Relaxed point defects in Cu2Al3Ga3TeS9 (P1)

Each is one defect in a periodic cell, named by the atoms that it adds and removes. Nearby atoms may have rearranged, and its site needn't be the most stable one. Unless it was free, the lattice is the bulk crystal's, which may come from another functional.

Ga in place of one S atom (Al9Cu6Ga10S26Te3, charge +3), loosely relaxed in r2SCAN:
54
Lattice="0.1692 -8.6676 -4.9076 -0.0619 2.2214 -9.8316 11.8604 -0.0092 0.0013" pbc="T T T"
S 4.329 -5.335 -13.754
S 7.686 -6.508 -13.158
Ga 2.545 -4.365 -12.71
Ga 9.463 -6.438 -11.766
S 6.468 -3.104 -11.623
Al 1.017 -0.91 -11.388
S 10.001 -4.343 -11.152
S 1.889 -5.405 -10.811
Al 4.672 -2.103 -10.737
S 5.478 -6.475 -10.267
S 5.291 0.086 -10.269
Cu 8.242 -3.318 -10.164
S 8.904 -7.587 -9.711
S 8.684 -1.071 -9.676
Cu 3.683 -5.36 -9.394
Te 0.464 -2.422 -9.364
Cu 3.503 1.178 -9.3
S 4.267 -3.208 -8.853
Al 7.106 -6.455 -8.764
Al 6.949 0.025 -8.63
Ga 10.683 -7.615 -8.16
S 7.603 -4.352 -8.238
Ga 10.488 -1.083 -8.154
S 11.228 -5.4 -7.808
Ga 2.542 -2.226 -7.801
S 11.127 1.104 -7.797
S 3.054 -6.491 -7.417
S 3.001 0.056 -7.299
Ga 9.36 -4.296 -6.872
S 6.317 -1.186 -6.858
S 6.565 -7.62 -6.819
Al 1.248 -5.312 -6.481
Al 1.159 1.202 -6.47
S 9.97 -2.207 -6.24
Al 4.733 -6.503 -5.862
S 1.909 -3.282 -5.893
Cu 8.239 -0.871 -5.799
Al 4.824 0.076 -5.782
S 5.426 -4.416 -5.444
Cu 8.294 -7.626 -5.264
S 8.847 -5.415 -4.783
Te 0.497 -0.333 -4.472
Te 0.547 -6.749 -4.443
Cu 3.683 -3.327 -4.433
Al 6.763 -5.235 -3.931
S 4.399 -1.179 -3.85
Ga 10.563 -5.42 -3.18
Ga 2.523 -0.134 -2.857
S 10.979 -3.19 -2.831
S 2.967 -4.276 -2.433
Ga 6.495 -1.318 -2.386
Ga 9.049 -2.013 -1.866
S 9.926 0.01 -1.341
S 1.824 -1.119 -0.958

Ga in place of one S atom (Al9Cu6Ga10S26Te3, charge +5), loosely relaxed in r2SCAN:
54
Lattice="0.1692 -8.6676 -4.9076 -0.0619 2.2214 -9.8316 11.8604 -0.0092 0.0013" pbc="T T T"
S 4.435 -5.242 -13.867
S 7.699 -6.48 -13.144
Ga 2.572 -4.4 -12.771
S 3.042 -2.125 -12.286
Ga 9.521 -6.445 -11.789
S 6.569 -3.199 -11.575
Al 1.257 -1.006 -11.346
S 10.109 -4.381 -11.134
S 1.907 -5.398 -10.873
Al 4.754 -2.277 -10.746
S 5.457 -6.435 -10.326
S 5.382 -0.013 -10.292
Cu 8.338 -3.414 -10.138
S 8.829 -1.145 -9.646
Cu 3.675 -5.321 -9.444
Cu 3.653 1.22 -9.389
Te 0.537 -2.486 -9.341
Al 7.128 -6.391 -8.896
S 4.334 -3.235 -8.8
Al 7.09 0.056 -8.656
Ga 10.645 -7.6 -8.244
S 7.592 -4.34 -8.21
Ga 10.588 -1.189 -8.026
S 11.138 1.051 -7.857
S 11.173 -5.405 -7.817
Ga 2.597 -2.232 -7.799
S 2.977 -6.43 -7.497
S 3.018 0.09 -7.387
S 6.332 -1.164 -6.944
S 6.514 -7.482 -6.849
Ga 9.324 -4.357 -6.805
Al 1.191 -5.267 -6.507
Al 1.171 1.215 -6.534
S 9.961 -2.272 -6.153
Al 4.641 -6.293 -5.963
S 1.907 -3.257 -5.887
Cu 8.243 -0.896 -5.868
Al 4.838 0.144 -5.917
S 5.531 -4.358 -5.397
Cu 8.176 -7.544 -5.204
S 8.712 1.072 -4.877
S 8.812 -5.398 -4.712
Te 0.575 -6.795 -4.505
Cu 3.686 -3.408 -4.487
Te 0.408 -0.336 -4.549
S 4.17 -1.145 -3.983
Al 6.608 -5.609 -3.902
Ga 10.585 -5.511 -3.203
S 11.279 -3.262 -2.854
Ga 2.32 -0.045 -2.892
Ga 5.498 -0.853 -2.21
S 9.683 0.015 -1.468
Ga 9.939 -2.142 -1.421
S 1.892 -1.134 -0.969

Ga in place of one S atom (Al9Cu6Ga10S26Te3, charge -1), relaxed in r2SCAN:
54
Lattice="0.1692 -8.6676 -4.9076 -0.0619 2.2214 -9.8316 11.8604 -0.0092 0.0013" pbc="T T T"
S 4.342 -5.336 -13.705
S 7.642 -6.527 -13.181
Ga 2.541 -4.409 -12.734
S 3.14 -2.149 -12.229
Ga 9.35 -6.437 -11.743
S 6.485 -3.239 -11.744
Al 1.44 -0.826 -11.488
S 10.007 -4.363 -11.271
S 1.859 -5.473 -10.82
Al 4.894 -2.118 -10.668
S 5.431 -6.466 -10.294
Cu 8.237 -3.299 -10.262
S 5.359 0.02 -10.239
S 8.695 -1.057 -9.708
Te 0.493 -2.342 -9.467
Cu 3.641 -5.402 -9.368
Cu 3.668 1.148 -9.225
S 4.257 -3.263 -8.834
Al 6.986 -6.491 -8.691
Al 6.919 0.004 -8.653
S 7.636 -4.376 -8.328
Ga 10.433 -1.132 -8.205
Ga 10.513 -7.564 -8.138
S 11.195 -5.378 -7.8
Ga 2.518 -2.261 -7.827
S 11.06 1.047 -7.728
S 3.078 -6.408 -7.332
S 2.926 0.03 -7.308
S 6.378 -7.626 -6.855
Ga 9.287 -4.318 -6.824
S 6.341 -1.111 -6.802
Al 1.216 -5.357 -6.465
Al 1.09 1.127 -6.439
S 9.907 -2.209 -6.282
S 1.808 -3.291 -5.911
Al 4.749 0.068 -5.776
Al 4.879 -6.406 -5.748
S 5.411 -4.282 -5.381
Cu 8.067 -7.621 -5.321
Cu 8.092 -1.171 -5.308
S 8.712 -5.445 -4.851
S 8.633 1.074 -4.814
Te 0.568 -6.906 -4.51
Cu 3.592 -3.263 -4.44
Te 0.393 -0.285 -4.335
S 4.153 -1.09 -3.955
Al 6.984 -4.272 -3.774
Ga 10.564 -5.413 -3.363
S 7.441 -2.13 -3.343
Ga 11.27 -3.209 -2.779
Ga 2.542 -0.021 -2.822
Ga 9.307 -2.065 -2.034
S 9.725 0.101 -1.349
S 2.019 -1.049 -0.894

Ga in place of one S atom (Al9Cu6Ga10S26Te3, charge -3), loosely relaxed in r2SCAN:
54
Lattice="0.1692 -8.6676 -4.9076 -0.0619 2.2214 -9.8316 11.8604 -0.0092 0.0013" pbc="T T T"
S 4.332 -5.352 -13.742
S 7.657 -6.563 -13.187
Ga 2.574 -4.327 -12.769
S 3.059 -2.101 -12.213
Ga 9.347 -6.46 -11.72
S 6.44 -3.25 -11.728
S 9.98 -4.429 -11.153
S 1.926 -5.394 -10.85
Al 4.831 -2.098 -10.707
S 5.453 -6.448 -10.244
Cu 8.208 -3.298 -10.229
S 5.327 0.026 -10.239
S 8.68 -1.072 -9.738
Te 0.486 -2.31 -9.449
Cu 3.651 -5.377 -9.329
Cu 3.579 1.147 -9.297
S 4.276 -3.23 -8.841
Al 6.931 -0.026 -8.689
Al 7.025 -6.489 -8.647
S 7.662 -4.383 -8.245
Ga 10.382 -1.137 -8.233
Ga 10.525 -7.552 -8.096
Ga 2.505 -2.244 -7.848
S 11.19 -5.361 -7.72
S 11.055 1.062 -7.747
S 3.065 -6.399 -7.301
S 2.944 0.079 -7.312
S 6.407 -7.632 -6.826
S 6.343 -1.084 -6.792
Ga 9.299 -4.315 -6.687
Al 1.117 1.241 -6.503
Al 1.198 -5.341 -6.368
S 9.95 -2.171 -6.269
S 1.842 -3.26 -5.908
Al 4.883 -6.41 -5.756
Al 4.748 0.096 -5.769
S 5.402 -4.293 -5.351
Cu 8.167 -7.673 -5.336
Cu 8.097 -1.216 -5.295
S 8.729 -5.498 -4.775
S 8.63 1.045 -4.772
Te 0.563 -6.899 -4.431
Cu 3.592 -3.265 -4.401
Te 0.44 -0.111 -4.413
S 4.151 -1.066 -3.951
Al 7.011 -4.307 -3.77
Ga 11.437 -3.023 -3.693
S 7.501 -2.194 -3.329
Ga 10.647 -5.184 -3.056
Ga 2.507 -0.032 -2.811
Ga 9.61 -2.278 -2.25
Al 1.134 -3.092 -1.811
S 9.788 -0.008 -1.393
S 1.919 -1.134 -0.96

Ga in place of one S atom (Al9Cu6Ga10S26Te3, charge +2, atomic moments summing to 0.6 μB), relaxed in r2SCAN:
54
Lattice="0.1692 -8.6676 -4.9076 -0.0619 2.2214 -9.8316 11.8604 -0.0092 0.0013" pbc="T T T"
S 4.332 -5.404 -13.742
S 7.703 -6.496 -13.202
Ga 2.578 -4.398 -12.726
S 2.972 -2.091 -12.267
Ga 9.445 -6.427 -11.783
S 6.442 -3.185 -11.705
Al 1.108 -0.96 -11.399
S 9.992 -4.329 -11.182
S 1.911 -5.42 -10.813
Al 4.734 -2.146 -10.704
S 5.491 -6.469 -10.279
S 5.36 0.041 -10.337
Cu 8.188 -3.316 -10.204
S 8.738 -1.102 -9.643
Cu 3.684 -5.41 -9.356
Te 0.481 -2.441 -9.365
Cu 3.543 1.135 -9.368
S 4.275 -3.249 -8.831
Al 7.084 -6.508 -8.724
Al 6.987 0.039 -8.674
S 7.636 -4.394 -8.256
Ga 10.677 -7.604 -8.174
Ga 10.505 -1.108 -8.121
S 11.236 -5.401 -7.792
Ga 2.546 -2.249 -7.802
S 11.125 1.093 -7.799
S 3.105 -6.505 -7.355
S 2.992 0.049 -7.351
S 6.588 -7.748 -6.858
S 6.324 -1.149 -6.887
Ga 9.357 -4.309 -6.833
Al 1.276 -5.336 -6.48
Al 1.163 1.198 -6.489
S 9.977 -2.217 -6.208
S 1.87 -3.286 -5.898
Al 4.881 -6.562 -5.81
Cu 8.238 -0.883 -5.8
Al 4.797 0.098 -5.825
S 5.396 -4.396 -5.517
Cu 8.307 -7.578 -5.313
S 8.735 1.083 -4.819
S 8.755 -5.328 -4.746
Cu 3.675 -3.326 -4.465
Te 0.489 -0.307 -4.475
Te 0.554 -6.758 -4.441
S 4.284 -1.144 -3.946
Al 6.803 -4.402 -3.825
Ga 10.545 -5.411 -3.227
Ga 2.512 -0.11 -2.865
S 11.105 -3.215 -2.839
Ga 6.507 -1.793 -2.688
Ga 9.214 -2.038 -1.836
S 9.96 0.063 -1.33
S 1.835 -1.146 -0.979

Ga in place of one S atom (Al9Cu6Ga10S26Te3, charge +4, atomic moments summing to 0.7 μB), loosely relaxed in r2SCAN:
54
Lattice="0.1692 -8.6676 -4.9076 -0.0619 2.2214 -9.8316 11.8604 -0.0092 0.0013" pbc="T T T"
S 4.447 -5.234 -13.882
S 7.714 -6.511 -13.164
Ga 2.595 -4.389 -12.786
S 3.069 -2.127 -12.269
Ga 9.519 -6.449 -11.801
S 6.563 -3.269 -11.576
Al 1.26 -1.037 -11.349
S 10.121 -4.385 -11.154
S 1.922 -5.405 -10.896
Al 4.794 -2.272 -10.71
S 5.458 -6.452 -10.336
S 5.456 -0.096 -10.276
Cu 8.358 -3.396 -10.164
S 8.853 -1.15 -9.643
Cu 3.663 1.208 -9.477
Cu 3.67 -5.346 -9.441
Te 0.545 -2.506 -9.339
Al 7.119 -6.395 -8.885
S 4.329 -3.269 -8.788
Al 7.071 0.016 -8.645
Ga 10.645 -7.596 -8.243
S 7.606 -4.322 -8.243
Ga 10.606 -1.193 -8.032
S 11.154 1.046 -7.852
S 11.172 -5.404 -7.808
Ga 2.607 -2.235 -7.793
S 2.982 -6.431 -7.496
S 3.031 0.088 -7.423
S 6.574 -7.433 -6.87
S 6.359 -1.179 -6.902
Ga 9.314 -4.341 -6.816
Al 1.208 -5.272 -6.522
Al 1.197 1.199 -6.541
S 9.979 -2.269 -6.156
Al 4.708 -6.299 -6.008
S 1.884 -3.259 -5.889
Cu 8.276 -0.881 -5.852
Al 4.829 0.111 -5.894
S 5.522 -4.34 -5.384
Cu 8.178 -7.534 -5.202
S 8.727 1.094 -4.882
S 8.817 -5.381 -4.716
Te 0.588 -6.786 -4.514
Cu 3.672 -3.403 -4.489
Te 0.411 -0.309 -4.537
S 4.15 -1.166 -4.067
Al 6.608 -5.589 -3.907
Ga 10.591 -5.507 -3.218
S 11.282 -3.268 -2.854
Ga 2.384 -0.077 -2.9
Ga 4.971 -0.595 -1.919
S 9.699 0.024 -1.462
Ga 9.95 -2.131 -1.415
S 1.807 -1.157 -0.967

Ga in place of one S atom (Al9Cu6Ga10S26Te3, charge -2, atomic moments summing to 0.5 μB), loosely relaxed in r2SCAN:
54
Lattice="0.1692 -8.6676 -4.9076 -0.0619 2.2214 -9.8316 11.8604 -0.0092 0.0013" pbc="T T T"
S 4.342 -5.333 -13.73
S 7.65 -6.54 -13.187
Ga 2.562 -4.362 -12.754
S 3.112 -2.118 -12.22
Ga 9.358 -6.443 -11.745
S 6.466 -3.237 -11.737
Al 1.3 -0.846 -11.535
S 9.993 -4.376 -11.258
S 1.894 -5.414 -10.838
Al 4.869 -2.106 -10.674
S 5.443 -6.454 -10.282
Cu 8.234 -3.286 -10.256
S 5.354 0.025 -10.234
S 8.701 -1.061 -9.708
Te 0.507 -2.329 -9.451
Cu 3.65 -5.385 -9.356
Cu 3.641 1.153 -9.252
S 4.27 -3.246 -8.826
Al 7.007 -6.485 -8.683
Al 6.937 -0.011 -8.665
S 7.66 -4.376 -8.307
Ga 10.432 -1.133 -8.21
Ga 10.537 -7.563 -8.136
S 11.194 -5.37 -7.775
Ga 2.506 -2.257 -7.827
S 11.072 1.056 -7.733
S 3.071 -6.404 -7.327
S 2.936 0.057 -7.311
S 6.391 -7.626 -6.856
Ga 9.295 -4.309 -6.772
S 6.35 -1.093 -6.792
Al 1.114 1.196 -6.453
Al 1.209 -5.35 -6.431
S 9.935 -2.194 -6.267
S 1.817 -3.282 -5.899
Al 4.882 -6.405 -5.765
Al 4.747 0.084 -5.778
S 5.405 -4.285 -5.375
Cu 8.103 -7.649 -5.334
Cu 8.104 -1.19 -5.294
S 8.702 -5.471 -4.834
S 8.641 1.071 -4.799
Te 0.57 -6.912 -4.484
Cu 3.59 -3.259 -4.431
Te 0.417 -0.227 -4.397
S 4.152 -1.077 -3.958
Al 6.988 -4.278 -3.772
Ga 10.578 -5.338 -3.304
S 7.439 -2.145 -3.333
Ga 11.338 -3.105 -3.156
Ga 2.516 -0.027 -2.836
Ga 9.416 -2.134 -2.137
S 9.748 0.061 -1.378
S 1.992 -1.082 -0.926

Ga in place of one Te atom (Al9Cu6Ga10S27Te2, charge +1), relaxed in r2SCAN:
54
Lattice="0.1692 -8.6676 -4.9076 -0.0619 2.2214 -9.8316 11.8604 -0.0092 0.0013" pbc="T T T"
S 4.018 -5.378 -13.949
S 7.69 -6.449 -13.213
S 3.033 -2.018 -12.186
Ga 3.416 -4.349 -12.105
Ga 9.333 -6.413 -11.699
S 6.27 -3.195 -11.704
Al 1.13 -0.958 -11.376
S 9.886 -4.321 -11.141
S 1.749 -5.35 -10.927
Al 4.783 -1.903 -10.603
S 5.462 -6.473 -10.329
Cu 8.072 -3.25 -10.252
S 5.322 0.196 -10.246
S 8.69 -1.034 -9.721
Cu 3.66 -5.267 -9.613
Te 0.446 -2.402 -9.334
Cu 3.417 1.04 -9.321
S 4.227 -3.188 -8.828
Al 7.004 -6.446 -8.68
Al 6.89 0.108 -8.658
Ga 10.569 -7.532 -8.256
S 7.594 -4.324 -8.281
Ga 10.428 -1.062 -8.176
S 11.158 -5.374 -7.779
S 11.069 1.17 -7.813
Ga 2.465 -2.324 -7.702
S 3.192 -6.437 -7.501
S 2.919 0.003 -7.307
S 6.494 -7.596 -6.828
Ga 9.276 -4.249 -6.801
S 6.364 -1.084 -6.832
Al 1.3 -5.564 -6.569
Al 1.121 1.192 -6.518
S 9.914 -2.142 -6.275
Al 4.929 -6.368 -5.813
S 1.776 -3.484 -5.85
Al 4.756 0.048 -5.775
Cu 8.246 -7.567 -5.339
S 5.418 -4.256 -5.334
Cu 8.085 -1.17 -5.311
Ga 11.927 -7.181 -5.074
S 8.749 -5.365 -4.787
S 8.616 1.07 -4.811
Te 0.423 -0.243 -4.46
Cu 3.573 -3.269 -4.438
S 4.198 -1.127 -3.942
Al 6.983 -4.265 -3.734
Ga 10.627 -5.843 -3.347
S 7.664 -2.153 -3.276
S 11.222 -3.426 -2.875
Ga 2.528 -0.057 -2.903
Ga 9.455 -2.228 -1.912
S 9.975 0.097 -1.342
S 1.728 -1.065 -0.987

Ga in place of one Te atom (Al9Cu6Ga10S27Te2, charge +3), loosely relaxed in r2SCAN:
54
Lattice="0.1692 -8.6676 -4.9076 -0.0619 2.2214 -9.8316 11.8604 -0.0092 0.0013" pbc="T T T"
S 3.946 -5.341 -13.949
S 7.674 -6.454 -13.184
Ga 3.425 -4.302 -12.095
S 6.252 -3.243 -11.716
Ga 9.278 -6.432 -11.65
Al 1.128 -0.976 -11.376
S 9.958 -4.342 -11.175
S 1.769 -5.295 -10.874
Al 4.811 -1.875 -10.628
S 5.464 -6.409 -10.269
Cu 8.108 -3.311 -10.298
S 5.342 0.226 -10.276
S 8.674 -1.082 -9.726
Cu 3.641 -5.242 -9.482
Cu 3.439 1.086 -9.39
Te 0.491 -2.399 -9.306
S 4.264 -3.129 -8.831
Al 7.011 -6.445 -8.636
Al 6.865 0.101 -8.645
S 7.681 -4.332 -8.304
Ga 10.616 -7.626 -8.248
Ga 10.416 -1.114 -8.209
S 11.069 1.17 -7.797
Ga 2.581 -2.099 -7.745
S 3.149 -6.439 -7.413
S 11.21 -5.553 -7.449
S 2.991 0.153 -7.311
Al 1.469 -5.048 -7.03
S 6.492 -7.6 -6.796
Ga 9.297 -4.216 -6.776
S 6.354 -1.068 -6.802
Al 1.169 1.255 -6.492
S 9.952 -2.13 -6.262
S 1.89 -3.251 -5.887
Al 4.945 -6.365 -5.766
Al 4.793 0.11 -5.721
S 5.462 -4.25 -5.384
Cu 8.271 -7.637 -5.319
Cu 8.1 -1.17 -5.324
S 8.781 -5.427 -4.807
S 8.634 1.06 -4.767
Ga 11.617 -7.957 -4.697
Te 0.447 -0.278 -4.502
Cu 3.68 -3.218 -4.429
S 4.212 -1.066 -3.88
Al 6.962 -4.319 -3.741
Ga 10.57 -5.734 -3.357
S 7.637 -2.219 -3.327
S 11.25 -3.461 -2.952
Ga 2.481 -0.054 -2.894
S 3.112 -4.186 -2.374
Ga 9.386 -2.359 -1.959
S 9.856 -0.097 -1.42
S 1.652 -1.031 -0.944

Ga in place of one Te atom (Al9Cu6Ga10S27Te2, charge -1), loosely relaxed in r2SCAN:
54
Lattice="0.1692 -8.6676 -4.9076 -0.0619 2.2214 -9.8316 11.8604 -0.0092 0.0013" pbc="T T T"
S 4.368 -5.399 -13.697
S 7.692 -6.52 -13.227
Ga 2.439 -4.564 -12.828
S 2.923 -2.095 -12.253
Ga 9.341 -6.431 -11.714
S 6.37 -3.198 -11.743
Al 1.149 -0.919 -11.419
S 9.862 -4.326 -11.168
S 1.918 -5.48 -10.774
Al 4.731 -2.053 -10.736
S 5.493 -6.47 -10.302
S 5.286 0.063 -10.279
Cu 8.077 -3.252 -10.222
S 8.688 -1.043 -9.725
Cu 3.713 -5.415 -9.359
Te 0.466 -2.38 -9.38
Cu 3.506 1.164 -9.344
S 4.237 -3.227 -8.881
Al 7.007 -6.484 -8.664
Al 6.86 0.039 -8.696
S 7.597 -4.358 -8.263
Ga 10.581 -7.6 -8.192
Ga 10.451 -1.051 -8.207
S 11.17 -5.399 -7.903
Ga 2.537 -2.242 -7.802
S 11.083 1.156 -7.771
S 3.137 -6.467 -7.364
S 2.942 0.051 -7.332
S 6.48 -7.616 -6.81
Ga 9.327 -4.308 -6.838
S 6.348 -1.099 -6.832
Al 1.215 -5.421 -6.56
Al 1.121 1.17 -6.448
S 9.918 -2.173 -6.324
S 1.809 -3.334 -5.963
Al 4.757 0.074 -5.781
Al 4.89 -6.455 -5.724
Cu 8.262 -7.624 -5.349
S 5.379 -4.305 -5.349
Cu 8.106 -1.161 -5.346
S 8.759 -5.393 -4.804
S 8.644 1.059 -4.802
Ga 0.667 -6.399 -4.448
Cu 3.549 -3.265 -4.442
Te 0.422 -0.311 -4.44
S 4.183 -1.109 -3.96
Al 6.969 -4.296 -3.774
Ga 10.597 -5.639 -3.301
S 7.617 -2.178 -3.349
Ga 2.521 -0.055 -2.88
S 11.145 -3.311 -2.83
Ga 9.351 -2.123 -1.915
S 9.943 0.022 -1.343
S 1.781 -1.067 -0.978

Ga in place of one Te atom (Al9Cu6Ga10S27Te2, charge -3), loosely relaxed in r2SCAN:
54
Lattice="0.1692 -8.6676 -4.9076 -0.0619 2.2214 -9.8316 11.8604 -0.0092 0.0013" pbc="T T T"
S 4.272 -5.322 -13.734
S 7.707 -6.5 -13.211
Ga 2.146 -4.437 -13.101
S 2.964 -2.038 -12.23
Ga 9.4 -6.371 -11.732
S 6.377 -3.179 -11.725
Al 1.178 -0.904 -11.427
S 9.966 -4.292 -11.25
S 1.911 -5.4 -10.849
Al 4.725 -2.033 -10.725
S 5.46 -6.427 -10.289
Cu 8.172 -3.267 -10.288
S 5.318 0.08 -10.252
S 8.829 -7.559 -9.706
S 8.705 -1.046 -9.709
Cu 3.639 -5.382 -9.356
Te 0.472 -2.378 -9.378
Cu 3.546 1.195 -9.327
S 4.241 -3.204 -8.856
Al 7.007 -6.454 -8.682
Al 6.899 0.059 -8.686
S 7.623 -4.34 -8.306
Ga 10.595 -7.512 -8.164
Ga 10.446 -1.123 -8.149
S 11.184 -5.349 -7.77
Ga 2.512 -2.275 -7.753
S 11.069 1.071 -7.762
S 3.09 -6.391 -7.322
S 2.931 0.073 -7.332
S 6.478 -7.577 -6.826
Ga 9.298 -4.358 -6.801
S 6.352 -1.047 -6.81
Al 1.129 1.259 -6.464
S 9.872 -2.211 -6.278
Al 1.128 -5.51 -6.08
S 1.803 -3.32 -5.885
Al 4.73 0.126 -5.793
Al 4.854 -6.437 -5.75
Cu 8.243 -7.587 -5.34
S 5.382 -4.289 -5.337
Cu 8.104 -1.112 -5.309
S 8.789 -5.403 -4.792
Ga 0.41 -7.428 -4.729
Cu 3.563 -3.22 -4.413
Te 0.428 -0.212 -4.433
S 4.177 -1.036 -3.959
Al 7.001 -4.339 -3.793
Ga 11.037 -5.753 -3.501
S 7.604 -2.208 -3.352
Ga 2.52 0.035 -2.86
S 11.201 -3.284 -2.828
Ga 9.376 -2.177 -1.96
S 9.851 -0.017 -1.404
S 1.839 -1.079 -0.979

Ga in place of one Te atom (Al9Cu6Ga10S27Te2, charge +2, atomic moments summing to 0.6 μB), loosely relaxed in r2SCAN:
54
Lattice="0.1692 -8.6676 -4.9076 -0.0619 2.2214 -9.8316 11.8604 -0.0092 0.0013" pbc="T T T"
S 3.797 -5.291 -14.017
S 7.687 -6.432 -13.203
S 3.044 -1.979 -12.147
Ga 3.662 -4.32 -12.031
Ga 9.349 -6.4 -11.718
S 6.177 -3.222 -11.686
Al 1.126 -0.974 -11.353
S 9.907 -4.299 -11.18
S 1.849 -5.285 -10.941
Al 4.734 -1.846 -10.544
S 5.452 -6.465 -10.295
Cu 8.073 -3.291 -10.276
S 5.327 0.242 -10.234
S 8.679 -1.042 -9.724
Cu 3.676 -5.245 -9.517
Te 0.443 -2.425 -9.318
Cu 3.436 1.095 -9.293
S 4.244 -3.158 -8.765
Al 7.026 -6.454 -8.68
Al 6.886 0.121 -8.64
Ga 10.591 -7.558 -8.262
S 7.641 -4.332 -8.297
Ga 10.449 -1.042 -8.204
S 11.13 1.255 -7.874
S 11.199 -5.428 -7.676
Ga 2.455 -2.331 -7.658
S 3.141 -6.442 -7.467
S 2.931 0.008 -7.3
S 6.51 -7.605 -6.83
Ga 9.308 -4.226 -6.798
S 6.376 -1.074 -6.818
Al 1.291 -5.549 -6.477
Al 1.184 1.273 -6.516
S 9.934 -2.11 -6.285
Al 4.925 -6.395 -5.829
S 1.778 -3.484 -5.772
Al 4.761 0.05 -5.764
S 5.429 -4.281 -5.359
Cu 8.255 -7.576 -5.334
Cu 8.097 -1.172 -5.299
Ga 0.146 -7.625 -5.043
S 8.773 -5.376 -4.801
S 8.645 1.076 -4.822
Te 0.429 -0.234 -4.511
Cu 3.619 -3.28 -4.406
S 4.213 -1.121 -3.921
Al 6.96 -4.3 -3.745
Ga 10.64 -5.725 -3.37
S 7.63 -2.192 -3.293
S 11.234 -3.393 -2.895
Ga 2.514 -0.055 -2.942
Ga 9.411 -2.261 -1.93
S 9.925 0.018 -1.386
S 1.706 -1.039 -0.979

Ga in place of one Te atom (Al9Cu6Ga10S27Te2, charge -2, atomic moments summing to 0.5 μB), relaxed in r2SCAN:
54
Lattice="0.1692 -8.6676 -4.9076 -0.0619 2.2214 -9.8316 11.8604 -0.0092 0.0013" pbc="T T T"
S 4.352 -5.378 -13.71
S 7.703 -6.51 -13.215
Ga 2.342 -4.548 -12.921
S 2.942 -2.083 -12.25
Ga 9.372 -6.398 -11.717
S 6.37 -3.183 -11.738
Al 1.163 -0.923 -11.439
S 9.888 -4.302 -11.179
S 1.926 -5.454 -10.79
Al 4.72 -2.043 -10.736
S 5.488 -6.456 -10.3
S 5.297 0.071 -10.271
Cu 8.098 -3.247 -10.237
S 8.828 -7.583 -9.701
S 8.696 -1.041 -9.714
Cu 3.7 -5.4 -9.357
Te 0.471 -2.37 -9.38
Cu 3.516 1.172 -9.341
S 4.241 -3.217 -8.872
Al 7.012 -6.472 -8.671
Al 6.875 0.05 -8.695
S 7.595 -4.348 -8.272
Ga 10.593 -7.559 -8.16
Ga 10.455 -1.07 -8.181
S 11.167 -5.359 -7.874
Ga 2.527 -2.26 -7.779
S 11.08 1.137 -7.774
S 3.13 -6.438 -7.352
S 2.937 0.059 -7.329
S 6.486 -7.602 -6.817
Ga 9.313 -4.311 -6.827
S 6.351 -1.074 -6.823
Al 1.122 1.207 -6.453
Al 1.18 -5.459 -6.42
S 9.903 -2.177 -6.302
S 1.802 -3.338 -5.935
Al 4.744 0.093 -5.783
Al 4.882 -6.451 -5.731
Cu 8.264 -7.615 -5.349
S 5.384 -4.3 -5.346
Cu 8.106 -1.129 -5.33
S 8.767 -5.394 -4.807
Ga 0.549 -6.824 -4.572
Cu 3.552 -3.26 -4.432
Te 0.424 -0.272 -4.431
S 4.169 -1.087 -3.962
Al 6.985 -4.307 -3.783
Ga 10.723 -5.686 -3.357
S 7.604 -2.182 -3.353
Ga 2.517 -0.025 -2.86
S 11.163 -3.31 -2.84
Ga 9.362 -2.145 -1.942
S 9.922 -0.003 -1.357
S 1.793 -1.083 -0.979

Ga in place of one Cu atom (Al9Cu5Ga10S27Te3, charge +2), loosely relaxed in r2SCAN:
54
Lattice="0.1692 -8.6676 -4.9076 -0.0619 2.2214 -9.8316 11.8604 -0.0092 0.0013" pbc="T T T"
S 4.301 -5.372 -13.732
S 7.681 -6.51 -13.206
Ga 2.581 -4.385 -12.688
S 2.998 -2.082 -12.246
Ga 9.343 -6.546 -11.728
S 6.397 -3.243 -11.717
Al 1.185 -0.93 -11.38
S 9.944 -4.328 -11.23
S 1.849 -5.41 -10.799
Al 4.716 -2.022 -10.64
S 5.441 -6.439 -10.303
Ga 8.134 -3.31 -10.266
S 5.329 0.084 -10.304
S 8.708 -1.078 -9.712
Cu 3.641 -5.396 -9.35
Te 0.498 -2.421 -9.362
Cu 3.533 1.135 -9.348
S 4.252 -3.241 -8.833
Al 6.966 -6.543 -8.705
Al 6.806 0.057 -8.644
S 7.627 -4.349 -8.294
Ga 10.612 -7.632 -8.172
Ga 10.526 -1.111 -8.135
S 11.216 -5.423 -7.79
S 11.064 1.104 -7.776
Ga 2.564 -2.221 -7.745
S 3.09 -6.443 -7.323
S 2.951 0.074 -7.336
S 6.502 -7.582 -6.8
Ga 9.426 -4.292 -6.818
S 6.335 -1.104 -6.81
Al 1.272 -5.321 -6.469
Al 1.132 1.194 -6.467
S 9.91 -2.176 -6.263
S 1.831 -3.266 -5.871
Al 4.879 -6.434 -5.754
Al 4.738 0.084 -5.766
Cu 8.263 -7.679 -5.347
S 5.413 -4.301 -5.342
Cu 8.087 -1.137 -5.335
S 8.8 -5.446 -4.832
S 8.655 1.074 -4.78
Te 0.567 -6.807 -4.444
Cu 3.619 -3.213 -4.426
Te 0.447 -0.273 -4.45
S 4.227 -1.067 -3.912
Al 7.019 -4.298 -3.822
S 7.582 -2.194 -3.359
Ga 10.587 -5.41 -3.344
S 11.194 -3.256 -2.868
Ga 2.516 -0.065 -2.871
Ga 9.332 -2.123 -1.989
S 9.911 -0.048 -1.362
S 1.808 -1.098 -0.971
